Relaxed surfaces of PdZn2 (Fddd)

Miller indices refer to the conventional cell with roughly a = 7.9 Å, b = 4.8 Å, c = 8.9 Å. A slab's termination, or an adsorbate's site, needn't be the most stable one. Unless it was free, the lattice is the bulk crystal's, which may come from another functional.

A (001) slab (4 Pd and 8 Zn atoms), relaxed in RPBE:
12
Lattice="4.7394 0 0 -2.2656 4.1629 0 0 0 21.1446" pbc="T T F"
Zn 0.029 1.374 6.985
Zn 2.445 2.789 6.985
Pd 2.37 0 7.232
Zn 3.576 0.712 9.433
Pd 1.237 2.081 9.404
Zn -1.102 3.45 9.433
Zn 1.206 0.712 11.711
Pd -1.133 2.081 11.741
Zn 1.267 3.45 11.711
Pd 0 0 13.912
Zn 2.398 1.374 14.159
Zn 0.076 2.789 14.159

A (001) slab with H added as an adsorbate (1 H, 12 Pd and 24 Zn atoms), relaxed in RPBE with the first 18 atoms held:
37
Lattice="-7.005 4.1629 0 -0.2083 -8.3257 0 0 0 21.1446" pbc="T T F"
Zn -0.18 -6.952 5.735
Zn -2.502 -5.537 5.735
Zn -2.445 -2.789 5.735
Zn -4.768 -1.374 5.735
Zn -4.711 1.374 5.735
Zn -7.034 2.789 5.735
Pd -4.844 -4.163 5.982
Pd -0.104 -4.163 5.982
Pd -2.37 0 5.982
Zn -1.372 -7.613 8.183
Zn -1.311 -4.875 8.183
Zn -3.637 -3.45 8.183
Pd -5.976 -2.081 8.154
Pd -1.237 -2.081 8.154
Zn -3.576 -0.712 8.183
Zn -5.903 0.712 8.183
Pd -3.503 2.081 8.154
Zn -5.842 3.45 8.183
Zn -1.617 -3.465 10.444
Zn -3.886 0.707 10.444
Pd -1.669 -6.224 10.488
Zn -4.023 -4.885 10.496
Zn -6.352 -3.47 10.453
Pd -3.939 -2.085 10.493
Zn -6.289 -0.723 10.494
Zn -1.56 -0.722 10.473
Pd -6.238 2.083 10.497
Pd -2.923 -3.899 12.702
Pd -5.205 0.247 12.655
Pd -0.483 0.236 12.663
Zn -0.578 -5.334 12.9
Zn -5.276 -2.51 12.914
Zn -0.519 -2.458 12.93
Zn -2.887 -1.075 12.888
Zn -2.826 1.645 12.864
Zn -5.151 3.056 12.91
H -1.61 -3.958 13.824

A (001) slab with H added as an adsorbate (1 H, 12 Pd and 24 Zn atoms), relaxed in RPBE with the first 18 atoms held:
37
Lattice="-7.005 4.1629 0 -0.2083 -8.3257 0 0 0 21.1446" pbc="T T F"
Zn -0.18 -6.952 5.735
Zn -2.502 -5.537 5.735
Zn -2.445 -2.789 5.735
Zn -4.768 -1.374 5.735
Zn -4.711 1.374 5.735
Zn -7.034 2.789 5.735
Pd -4.844 -4.163 5.982
Pd -0.104 -4.163 5.982
Pd -2.37 0 5.982
Zn -1.372 -7.613 8.183
Zn -1.311 -4.875 8.183
Zn -3.637 -3.45 8.183
Pd -5.976 -2.081 8.154
Pd -1.237 -2.081 8.154
Zn -3.576 -0.712 8.183
Zn -5.903 0.712 8.183
Pd -3.503 2.081 8.154
Zn -5.842 3.45 8.183
Pd -1.253 -6.231 10.487
Zn -3.596 -4.883 10.495
Zn -5.922 -3.463 10.461
Zn -1.183 -3.463 10.456
Pd -3.515 -2.091 10.496
Zn -5.858 -0.723 10.486
Zn -1.132 -0.716 10.468
Zn -3.454 0.712 10.456
Pd -5.823 2.081 10.503
Pd -0.214 -8.2 12.663
Pd -2.449 -4.009 12.701
Pd -4.729 0.142 12.655
Zn -2.552 -6.797 12.877
Zn -4.875 -5.389 12.929
Zn -4.797 -2.631 12.917
Zn -7.102 -1.296 12.902
Zn -2.411 -1.183 12.894
Zn -7.042 1.586 12.935
H -1.107 -3.999 13.801

A (001) slab with H added as an adsorbate (1 H, 12 Pd and 24 Zn atoms), relaxed in RPBE with the first 18 atoms held:
37
Lattice="-7.005 4.1629 0 -0.2083 -8.3257 0 0 0 21.1446" pbc="T T F"
Zn -0.18 -6.952 5.735
Zn -2.502 -5.537 5.735
Zn -2.445 -2.789 5.735
Zn -4.768 -1.374 5.735
Zn -4.711 1.374 5.735
Zn -7.034 2.789 5.735
Pd -4.844 -4.163 5.982
Pd -0.104 -4.163 5.982
Pd -2.37 0 5.982
Zn -1.372 -7.613 8.183
Zn -1.311 -4.875 8.183
Zn -3.637 -3.45 8.183
Pd -5.976 -2.081 8.154
Pd -1.237 -2.081 8.154
Zn -3.576 -0.712 8.183
Zn -5.903 0.712 8.183
Pd -3.503 2.081 8.154
Zn -5.842 3.45 8.183
Pd -1.344 -6.254 10.514
Zn -3.681 -4.871 10.475
Zn -6.026 -3.456 10.473
Zn -1.266 -3.445 10.472
Pd -3.607 -2.081 10.484
Zn -5.947 -0.718 10.472
Zn -1.187 -0.707 10.473
Zn -3.533 0.708 10.475
Pd -5.869 2.091 10.514
Pd -2.478 -4.158 12.665
Pd -4.735 -0.005 12.665
Pd 0 0 12.761
Zn -4.869 -5.547 12.927
Zn -4.801 -2.772 12.918
Zn -0.072 -2.801 12.92
Zn -7.141 -1.361 12.92
Zn -2.412 -1.391 12.918
Zn -2.344 1.384 12.927
H 0 0 14.367

A (001) slab (12 Pd and 24 Zn atoms), relaxed in RPBE with the first 18 atoms held:
36
Lattice="-7.005 4.1629 0 -0.2083 -8.3257 0 0 0 21.1446" pbc="T T F"
Zn -0.18 -6.952 5.735
Zn -2.502 -5.537 5.735
Zn -2.445 -2.789 5.735
Zn -4.768 -1.374 5.735
Zn -4.711 1.374 5.735
Zn -7.034 2.789 5.735
Pd -4.844 -4.163 5.982
Pd -0.104 -4.163 5.982
Pd -2.37 0 5.982
Zn -1.372 -7.613 8.183
Zn -1.311 -4.875 8.183
Zn -3.637 -3.45 8.183
Pd -5.976 -2.081 8.154
Pd -1.237 -2.081 8.154
Zn -3.576 -0.712 8.183
Zn -5.903 0.712 8.183
Pd -3.503 2.081 8.154
Zn -5.842 3.45 8.183
Pd -1.644 -6.239 10.48
Zn -3.984 -4.887 10.474
Zn -6.313 -3.463 10.47
Zn -1.573 -3.463 10.47
Pd -3.909 -2.076 10.48
Zn -6.25 -0.724 10.476
Zn -1.51 -0.723 10.476
Zn -3.84 0.699 10.47
Pd -6.173 2.087 10.479
Pd -2.908 -3.949 12.662
Pd -5.177 0.216 12.666
Pd -0.435 0.217 12.666
Zn -5.314 -5.286 12.896
Zn -0.575 -5.285 12.896
Zn -5.246 -2.531 12.906
Zn -0.508 -2.531 12.906
Zn -2.84 -1.123 12.896
Zn -2.773 1.631 12.907

A (001) slab with CO added as an adsorbate (1 C, 1 O, 12 Pd and 24 Zn atoms), relaxed in RPBE with the first 18 atoms held:
38
Lattice="-7.005 4.1629 0 -0.2083 -8.3257 0 0 0 21.1446" pbc="T T F"
Zn -0.18 -6.952 5.735
Zn -2.502 -5.537 5.735
Zn -2.445 -2.789 5.735
Zn -4.768 -1.374 5.735
Zn -4.711 1.374 5.735
Zn -7.034 2.789 5.735
Pd -4.844 -4.163 5.982
Pd -0.104 -4.163 5.982
Pd -2.37 0 5.982
Zn -1.372 -7.613 8.183
Zn -1.311 -4.875 8.183
Zn -3.637 -3.45 8.183
Pd -5.976 -2.081 8.154
Pd -1.237 -2.081 8.154
Zn -3.576 -0.712 8.183
Zn -5.903 0.712 8.183
Pd -3.503 2.081 8.154
Zn -5.842 3.45 8.183
Zn -5.645 -3.447 10.438
Zn -0.84 -0.708 10.431
Pd -5.515 2.073 10.424
Pd -0.987 -6.236 10.53
Zn -3.291 -4.856 10.505
Zn -0.925 -3.47 10.524
Pd -3.242 -2.103 10.478
Zn -5.581 -0.693 10.452
Zn -3.171 0.73 10.463
Pd -6.681 -4.449 12.627
Pd -4.203 -0.299 12.653
Zn -4.307 -3.097 12.82
Zn -1.853 -1.666 12.831
Zn -6.486 1.08 12.84
Pd -1.931 -4.495 12.898
Zn -6.562 -1.732 12.876
Zn -1.805 1.004 12.866
Zn -4.184 2.411 12.857
C -1.966 -4.481 14.835
O -1.988 -4.442 15.989
